Relaxed surfaces of Ca3LaHfTaO9 (P21/c)

Miller indices refer to the conventional cell with roughly a = 10.0 Å, b = 5.6 Å, c = 17.5 Å, beta = 125.8°. A slab's termination, or an adsorbate's site, needn't be the most stable one. Unless it was free, the lattice is the bulk crystal's, which may come from another functional.

A (11-3) slab (36 Ca, 12 Hf, 12 La, 108 O and 12 Ta atoms), relaxed in r2SCAN:
180
Lattice="11.4444 0 0 -5.6453 17.3106 0 0 0 28.2905" pbc="T T F"
O 0.806 16.987 7.992
O 7.84 8.361 8.124
O 0.771 6.054 8.157
O 5.809 6.161 8.218
Ca 8.133 6.153 8.212
Ca 5.593 8.3 8.223
O 0.479 0.222 8.318
O 3.094 7.993 8.311
Ca -3.005 16.78 8.296
La 0.504 8.269 8.383
La 2.862 17.123 8.617
Ca 3.009 5.759 8.681
O -1.493 15.309 9.311
O -1.08 9.672 9.355
O 3.866 0.765 9.502
O 4.462 15.661 9.477
O 4.533 4.16 9.577
O -1.574 6.862 9.572
O 4.017 12.519 9.703
O 7.51 4.653 9.759
O 1.951 10.026 9.774
Hf -0.041 17.148 9.8
Hf -2.725 8.639 9.897
O 4.805 9.428 9.96
Ca 2.848 2.684 10.058
Ca 8.648 2.788 10.13
O -0.934 3.904 10.078
Hf 0.135 5.526 10.08
Ta 5.763 5.481 10.068
Ca 0.181 11.407 10.093
Ca 5.872 11.475 10.101
O -3.997 15.904 10.095
Ta -5.566 17.167 10.094
O 6.861 1.363 10.186
Ta 3.098 8.584 10.194
Hf 3.23 14.164 10.258
O 1.764 15.816 10.282
O 9.824 0.831 10.407
O 1.357 7.488 10.421
Ta -2.736 14.302 10.417
O 1.897 4.663 10.45
O 4.202 6.77 10.546
O -4.284 13.261 10.499
O 7.098 7.173 10.573
O 7.603 10.105 10.684
O -1.523 12.831 10.724
O 1.15 1.279 10.799
O 1.547 13.069 10.786
La 8.696 5.772 11.835
Ca 2.977 11.39 11.758
Ca 2.902 0.063 11.887
Ca 5.918 8.706 11.94
O -0.378 17.026 11.925
Ca -0.158 2.719 11.991
O 5.849 4.874 11.955
O -0.436 5.909 12.015
La 0.169 14.449 11.951
O 3.605 2.468 12.144
O -2.123 8.458 12.116
O 3.877 14.359 12.051
O -2.475 15.001 12.099
La 5.936 2.425 12.229
Ca 3.197 5.367 12.22
O 3.12 9.03 12.165
O 5.741 16.574 12.208
O 8.687 3.246 12.323
O 0.105 10.656 12.261
La -2.514 11.105 12.287
O 5.212 11.204 12.254
Ca 3.241 16.835 12.337
Ca 0.282 8.208 12.413
Ca 6.085 14.199 12.425
O 7.533 1.019 13.502
O -4.006 12.49 13.516
O 1.213 3.502 13.638
O 2.041 6.894 13.556
O 1.415 15.448 13.551
O 4.85 7.504 13.744
O 10.388 1.444 13.79
O 7.142 9.588 13.833
O 2.033 12.114 13.782
O -0.648 12.918 13.796
O 1.912 0.693 13.884
O 7.973 6.576 13.953
Hf 2.928 2.619 14.088
Ca 0.214 5.487 14.145
Ca 5.936 5.487 14.145
Ta 3.165 8.342 14.1
Ta 0.365 11.239 14.107
Hf 5.9 11.25 14.082
Ca -2.609 14.142 14.145
Ca 3.114 14.142 14.145
Ta 8.707 2.632 14.19
Hf -2.5 8.354 14.203
Hf 0.327 17.034 14.209
Ta 5.863 17.045 14.184
O 3.9 4.397 14.338
O -1.484 10.281 14.407
O 4.73 1.385 14.458
O 7.022 3.469 14.546
O 1.485 9.53 14.501
O -4.57 15.366 14.494
O 4.194 16.171 14.508
O 9.832 4.079 14.734
O -0.784 7.472 14.652
O 4.812 12.836 14.74
O 4.339 9.955 14.789
O -1.211 15.794 14.774
Ca 0.146 2.766 15.878
Ca 0.142 14.086 15.866
O 0.323 0.318 16.03
O 3.185 7.727 15.967
Ca 2.986 11.449 15.954
O 1.015 17.081 16.037
La -2.703 17.179 16.003
O 8.753 1.944 16.126
Ca 8.675 5.607 16.071
La 5.937 8.549 16.062
O 8.267 8.505 16.147
O 0.486 11.71 16.083
O 2.551 2.515 16.174
O -2.743 13.283 16.191
O 2.35 13.925 16.239
O 0.864 5.065 16.276
O 6.023 6.099 16.336
Ca 0.586 8.255 16.299
La 6.058 13.835 16.339
Ca 5.955 2.268 16.35
Ca -2.473 10.911 16.403
O 6.606 11.258 16.366
La 3.177 5.202 16.455
Ca 3.25 16.894 16.533
O -0.722 9.695 17.492
O 4.68 15.215 17.505
O 4.27 0.869 17.607
O -3.694 15.453 17.566
O 4.775 3.801 17.717
O 7.67 4.204 17.745
O -1.469 6.31 17.84
O -0.933 15.023 17.791
O -0.929 3.486 17.87
O 2.048 10.143 17.883
Ta -2.481 13.982 17.874
O 4.463 12.468 18.009
Hf 2.997 14.12 18.033
Ta 8.775 2.389 18.096
O 5.011 9.61 18.104
Hf 0.293 5.448 18.211
Ta 6.109 5.493 18.223
O 1.362 7.07 18.213
Ca 3.224 8.186 18.161
Ca -2.419 8.29 18.233
Ta 0.349 11.117 18.197
O -1.22 12.38 18.196
Ca 0.355 16.809 18.19
Ca -5.398 16.878 18.197
O 7.068 1.545 18.33
Hf 3.154 2.335 18.393
O 9.922 0.947 18.516
O 4.362 6.32 18.531
Hf 6.268 11.136 18.491
O 2.211 15.765 18.588
O 2.002 4.112 18.718
O 7.34 6.813 18.714
O 8.006 10.209 18.788
O 1.765 12.623 18.814
O 1.508 1.301 18.935
O -3.724 12.975 18.98
Ca 8.863 5.214 19.609
La 3.365 11.161 19.673
La -0.076 2.704 19.908
O 8.779 2.98 19.979
O -0.051 10.751 19.972
Ca -2.212 11.504 19.994
Ca 6.28 2.673 20.067
Ca 3.739 4.821 20.079
O 6.063 4.813 20.072
O -0.342 4.919 20.133
O 4.033 2.612 20.167
O 5.422 11.298 20.298

A (11-2) slab (36 Ca, 12 Hf, 12 La, 108 O and 12 Ta atoms), relaxed in r2SCAN with the first 70 atoms held:
180
Lattice="11.4444 0 0 -2.8912 15.1199 0 0 0 29.436" pbc="T T F"
Hf 2.7 4.022 12.064
Ta 8.559 3.973 12.118
O 10.231 4.903 12.102
O 6.736 2.974 12.162
O 7.547 5.664 12.197
O 1.092 2.577 12.341
Ca 2.521 13.086 12.458
O 6.279 12.774 12.573
O 9.635 8.161 12.717
La 8.57 12.718 12.728
O 11.355 0.097 12.931
Ca -0.069 6.781 12.923
Ca 5.654 6.781 12.923
O -0.047 13.465 12.915
La 2.737 0.844 13.117
O 1.673 5.401 13.129
O 5.028 0.788 13.273
Ca 8.787 0.476 13.388
O -1.229 10.985 13.505
O 3.761 7.898 13.648
O 1.076 8.659 13.744
Ta 2.749 9.589 13.728
O 4.571 10.588 13.684
Hf 8.607 9.54 13.782
O 1.625 11.335 13.827
Ca -0.179 3.73 13.971
O 7.074 8.194 14.013
O 3.384 3.367 14.079
O 8.573 3.899 14.197
Ca 5.761 3.092 14.315
O 3.838 13.317 14.284
Hf 5.574 12.375 14.426
O 7.383 11.084 14.546
Ta -0.047 12.347 14.539
Ca 8.405 6.252 14.619
O 5.618 5.457 14.83
O -0.813 5.968 14.915
O 7.493 1.524 15.009
La 2.972 5.906 14.954
O -1.724 13.116 15.124
O 6.549 14.037 15.136
Ca 0 0 15.242
Ca 5.722 0 15.242
O 2.005 1.082 15.347
O 10.278 2.004 15.359
La 5.581 9.214 15.529
O 1.061 13.596 15.474
O 9.366 9.152 15.568
O 2.935 9.662 15.653
Ta 8.6 2.773 15.944
O 1.17 4.036 15.938
Ca 0.148 8.868 15.864
Hf 2.979 2.745 16.057
O 4.715 1.803 16.199
Ca 2.792 12.028 16.169
O -0.02 11.221 16.286
O 5.17 11.753 16.405
O 1.479 6.926 16.471
Ca 8.732 11.39 16.512
O 6.928 3.785 16.657
Hf -0.054 5.58 16.701
O 7.477 6.461 16.74
O 3.982 4.532 16.799
Ta 5.805 5.531 16.755
O 4.793 7.222 16.835
O 9.782 4.135 16.979
Ca -0.233 14.644 17.095
O 3.525 14.332 17.21
O 6.881 9.719 17.355
La 5.816 14.276 17.366
O 9.082 11.712 7.964
O 0.587 6.314 8.136
La -0.088 11.418 8.232
Ca 4.947 11.836 8.204
Ca 2.619 5.488 8.298
O 2.58 11.879 8.292
O 3.932 3.694 8.415
Ca 8.346 5.444 8.44
O -0.011 13.653 8.415
O 4.672 14.04 8.457
La 2.547 14.457 8.58
O 1.381 9.426 8.846
Ca -2.525 13.856 8.945
O 6.514 6.427 9.03
O 7.136 9.098 9.033
O 4.373 9.761 9.112
O 3.854 7.059 9.194
Hf 0.002 7.886 9.166
Ta 5.44 8.092 9.329
O 9.709 6.69 9.438
O 6.177 1.72 9.485
Ca 2.402 2.337 9.463
O -1.341 9.507 9.615
Hf 8.328 10.786 9.613
O 6.647 11.866 9.616
O -0.028 2.472 9.729
Ca 8.469 1.579 9.859
Ta 2.626 10.687 9.879
La 5.441 4.148 9.973
O 8.408 3.929 10.062
Ca -0.246 4.745 10.052
O 10.254 -0.001 10.21
O 1.958 4.501 10.255
O 1.002 11.53 10.531
O -2.037 12.381 10.538
O 1.553 0.393 10.627
Ca 5.603 13.63 10.578
O 3.842 11.972 10.704
Ca -0.075 13.581 10.695
O 1.934 14.61 10.747
O 0.669 7.499 10.909
La 8.299 7.709 10.959
O 5.588 8.192 11.15
Ta -0.093 1.258 11.241
O 3.882 2.454 11.236
Ca 2.892 7.23 11.347
O 7.5 0.252 11.544
Hf 5.766 1.217 11.462
O 2.69 9.613 11.6
Ca 5.607 10.602 11.593
O 7.958 10.169 11.663
O 4.248 5.317 11.755
O 9.615 2.209 11.947
Ca 0.01 9.871 11.919
O -2.709 15.048 17.511
O 8.628 1.693 17.562
Ca 8.631 8.264 17.581
Ca 2.826 8.355 17.56
La -0.027 2.373 17.839
O 2.356 2.287 17.932
O -1.043 6.903 17.891
O 7.431 12.556 18.103
Ca 6.018 2.014 18.178
O 0.913 9.371 18.193
Ta 0.003 11.091 18.334
O 1.78 12.041 18.311
O -1.713 10.125 18.375
Hf 5.832 11.107 18.405
O -1.092 12.842 18.398
O 0.69 4.778 18.579
Ca 8.674 5.097 18.648
O 4.244 9.831 18.574
O 5.722 5.528 18.816
Ca 2.986 4.514 18.958
O 1.142 14.877 19.04
O 3.196 6.907 19.178
O 4.722 12.69 19.203
Hf 2.934 13.979 19.193
Ta 8.711 13.953 19.218
Ca 5.547 7.99 19.267
O 7.749 7.344 19.531
O 6.849 0.433 19.708
O 7.009 14.778 19.687
O 10.343 3.086 19.783
O 7.314 3.543 19.816
O 4.701 3.067 19.873
Ca 2.943 1.576 20.029
Ca 8.656 1.671 19.989
La -0.118 7.982 20.051
O -1.484 15.022 20.104
O 6.539 10.733 20.223
La 2.74 10.73 20.256
O 0.08 11.033 20.252
Ta 5.802 4.545 20.425
Ca 8.795 10.522 20.439
Hf 0.211 4.468 20.456
Ca 0.113 13.329 20.5
O 1.698 3.3 20.682
O 9.86 5.807 20.684
O 8.587 12.734 20.715
Ca 6.316 12.904 20.837
O 2.358 12.921 20.876
Ta 3.067 7.054 20.994
O 1.878 8.69 21.013
O 1.204 6.185 21.124
O 4.092 5.372 21.151
Hf 8.367 6.888 21.266
O 4.503 8.188 21.271
O 9.421 8.552 21.485
O 6.863 5.567 21.703
